Relaxed structures: P63/mmc Ru(10-11) on Fm-3m Cu(100)

3 cells of Ru(10-11) on 6 of Cu(100), with [2-1-1-3] along [011]; the film is strained by +1.3% and −4.2% in the plane and +1.3% along its normal. The learned potential PET-MAD placed the film on the substrate, for up to three pairs of terminations. DFT then relaxed up to 6 Å on each side of the interface, with the rest of the substrate held and the rest of the film rigid, and the same atoms of each slab alone.

The interface (Cu42Ru36), relaxed in r2SCAN+rVV10:
78
Lattice="-5.0479 0 0 -2.5239 -7.5718 0 0 0 38.4" pbc="T T F"
Cu -5.048 -5.049 7.662
Cu -2.524 -5.049 7.662
Cu -5.048 -2.525 7.662
Cu -2.524 -2.525 7.662
Cu -5.048 -0.001 7.662
Cu -2.524 -0.001 7.662
Cu -6.311 -6.311 9.38
Cu -3.787 -6.311 9.38
Cu -3.787 -3.787 9.38
Cu -1.263 -3.787 9.38
Cu -3.787 -1.263 9.38
Cu -1.263 -1.263 9.38
Cu -5.047 -7.571 11.158
Cu -2.523 -7.571 11.158
Cu -5.047 -5.047 11.158
Cu -2.523 -5.047 11.158
Cu -5.047 -2.523 11.158
Cu -2.523 -2.523 11.158
Cu -6.31 -6.31 12.912
Cu -3.786 -6.31 12.912
Cu -3.786 -3.786 12.912
Cu -1.262 -3.786 12.912
Cu -3.786 -1.262 12.912
Cu -1.262 -1.262 12.912
Cu -7.539 -7.567 14.707
Cu -5.046 -7.557 14.675
Cu -5.01 -5.041 14.692
Cu -2.478 -5.045 14.701
Cu -5.066 -2.503 14.7
Cu -2.567 -2.511 14.699
Cu -1.258 -3.739 16.415
Cu -1.378 -1.187 16.433
Cu -6.109 -6.325 16.532
Cu -3.646 -6.286 16.455
Cu -3.806 -3.803 16.502
Cu -3.87 -1.286 16.559
Cu -2.502 -7.422 18.233
Cu -2.048 -4.954 18.265
Cu -5.542 -2.363 18.253
Cu -4.506 -5.216 18.45
Cu -3.061 -2.703 18.51
Cu -2.478 -0.197 18.451
Ru -6.069 -6.207 20.276
Ru -5.206 -3.679 20.319
Ru -4.325 -1.166 20.269
Ru -3.549 -6.823 20.545
Ru -2.72 -4.302 20.607
Ru -1.819 -1.778 20.564
Ru -4.567 -5.234 22.292
Ru -3.738 -2.695 22.297
Ru -2.874 -0.177 22.276
Ru -2.085 -5.885 22.605
Ru -1.248 -3.356 22.601
Ru -0.391 -0.821 22.589
Ru -3.898 -6.769 24.367
Ru -3.062 -4.244 24.371
Ru -2.213 -1.718 24.371
Ru -6.47 -7.43 24.691
Ru -5.633 -4.907 24.692
Ru -4.788 -2.38 24.693
Ru -2.419 -5.803 26.426
Ru -1.578 -3.279 26.426
Ru -0.737 -0.755 26.426
Ru -4.981 -6.463 26.757
Ru -4.139 -3.939 26.757
Ru -3.298 -1.415 26.757
Ru -6.829 -7.365 28.53
Ru -5.988 -4.841 28.53
Ru -5.147 -2.317 28.53
Ru -3.491 -5.493 28.823
Ru -2.65 -2.969 28.823
Ru -1.808 -0.445 28.823
Ru -5.388 -6.404 30.544
Ru -4.547 -3.88 30.544
Ru -3.706 -1.356 30.544
Ru -2.879 -7.037 30.811
Ru -2.038 -4.513 30.811
Ru -1.197 -1.989 30.811

The strained slab of P63/mmc Ru(10-11) alone (Ru36), relaxed in r2SCAN+rVV10:
36
Lattice="-5.0479 0 0 -2.5239 -7.5718 0 0 0 24" pbc="T T F"
Ru -5.997 -6.138 6.752
Ru -5.156 -3.614 6.752
Ru -4.315 -1.09 6.752
Ru -3.48 -6.764 7.028
Ru -2.639 -4.24 7.028
Ru -1.797 -1.716 7.028
Ru -4.525 -5.173 8.735
Ru -3.683 -2.649 8.735
Ru -2.842 -0.125 8.735
Ru -2.019 -5.819 9.024
Ru -1.178 -3.296 9.024
Ru -0.337 -0.772 9.024
Ru -3.862 -6.715 10.807
Ru -3.021 -4.191 10.807
Ru -2.179 -1.667 10.807
Ru -6.429 -7.375 11.133
Ru -5.587 -4.851 11.133
Ru -4.746 -2.327 11.133
Ru -2.381 -5.754 12.864
Ru -1.54 -3.23 12.864
Ru -0.699 -0.706 12.864
Ru -4.943 -6.414 13.194
Ru -4.102 -3.89 13.194
Ru -3.26 -1.366 13.194
Ru -6.792 -7.315 14.968
Ru -5.951 -4.791 14.968
Ru -5.109 -2.268 14.968
Ru -3.453 -5.443 15.26
Ru -2.612 -2.919 15.26
Ru -1.771 -0.396 15.26
Ru -5.351 -6.355 16.981
Ru -4.509 -3.831 16.981
Ru -3.668 -1.307 16.981
Ru -2.842 -6.988 17.248
Ru -2 -4.464 17.248
Ru -1.159 -1.94 17.248
